Relaxed surfaces of MgCdTe2 (P-4m2)

Miller indices refer to the conventional cell with roughly a = 4.6 Å, c = 6.5 Å. A slab's termination, or an adsorbate's site, needn't be the most stable one. Unless it was free, the lattice is the bulk crystal's, which may come from another functional.

A (100) slab (6 Cd, 6 Mg and 12 Te atoms), relaxed in r2SCAN+rVV10:
24
Lattice="4.5888 0 0 0 12.9075 0 0 0 28.1463" pbc="T T F"
Te 0 4.963 7.002
Cd 2.294 3.765 7.848
Te 2.294 8.144 9.206
Mg 0 6.608 9.292
Te 2.294 1.448 9.466
Mg 0 0.153 10.176
Te 0 4.831 11.593
Cd 2.294 9.364 11.645
Cd 2.294 3.204 11.84
Te 0 11.073 11.977
Mg 0 6.301 13.951
Te 2.294 1.446 14.052
Te 2.294 7.9 14.094
Mg 0 12.755 14.195
Te 0 4.619 16.17
Cd 2.294 9.658 16.307
Cd 2.294 2.911 16.501
Te 0 11.285 16.553
Mg 0 6.607 17.971
Te 2.294 7.902 18.68
Mg 0 0.154 18.854
Te 2.294 1.69 18.94
Cd 2.294 10.219 20.298
Te 0 11.417 21.144

A (102) slab (12 Cd, 12 Mg and 24 Te atoms), relaxed in r2SCAN+rVV10 with the first 20 atoms held:
48
Lattice="9.1775 0 0 0 11.2195 0 0 0 30.2466" pbc="T T F"
Te 2.294 4.62 12.469
Te 6.883 4.62 12.469
Cd 2.294 7.445 12.498
Cd 6.883 7.445 12.498
Te 0 8.394 13.847
Te 4.589 8.394 13.847
Mg 0 11.178 13.818
Mg 4.589 11.178 13.818
Te 2.294 0.866 15.109
Te 6.883 0.866 15.109
Cd 2.294 3.692 15.138
Cd 6.883 3.692 15.138
Te 0 4.64 16.487
Te 4.589 4.64 16.487
Mg 0 7.425 16.458
Mg 4.589 7.425 16.458
Te 2.294 8.332 17.748
Te 6.883 8.332 17.748
Cd 2.294 11.158 17.777
Cd 6.883 11.158 17.777
Te 2.294 0.833 6.876
Cd 2.294 3.35 7.882
Te 4.789 4.493 8.44
Te 8.977 4.493 8.44
Mg 0.071 7.044 9.139
Mg 4.517 7.044 9.139
Cd 2.294 0.118 9.444
Te 6.883 8.392 9.762
Te 2.294 8.457 9.845
Cd 6.883 11.102 10.484
Mg 4.605 3.754 11.081
Mg 9.161 3.754 11.081
Te 0.121 0.941 11.222
Te 4.467 0.941 11.222
Mg 0.199 3.781 19.108
Mg 4.39 3.781 19.108
Te 0 0.939 19.161
Te 4.589 0.939 19.161
Te 6.883 4.755 20.048
Cd 2.294 7.287 20.42
Cd 6.883 7.64 20.585
Te 2.294 4.466 20.695
Mg 5.007 10.705 21.462
Mg 8.759 10.705 21.462
Cd 6.883 2.765 21.778
Te 0.075 8.145 21.976
Te 4.514 8.145 21.976
Te 6.883 0.557 23.227
